Relaxed crystal structures

K2Sc3Te6 (C2/m), relaxed in r2SCAN:
{"group": "C2/m", "cell": {"a": 7.172, "b": 12.429, "c": 8.854, "beta": 105.75}, "sites": [["K", "4g", 0, 0.1662, 0], ["Sc", "2c", 0, 0, 0.5], ["Sc", "4h", 0, 0.3321, 0.5], ["Te", "4i", 0.2697, 0, 0.3014], ["Te", "8j", 0.235, 0.1652, 0.6997]]}
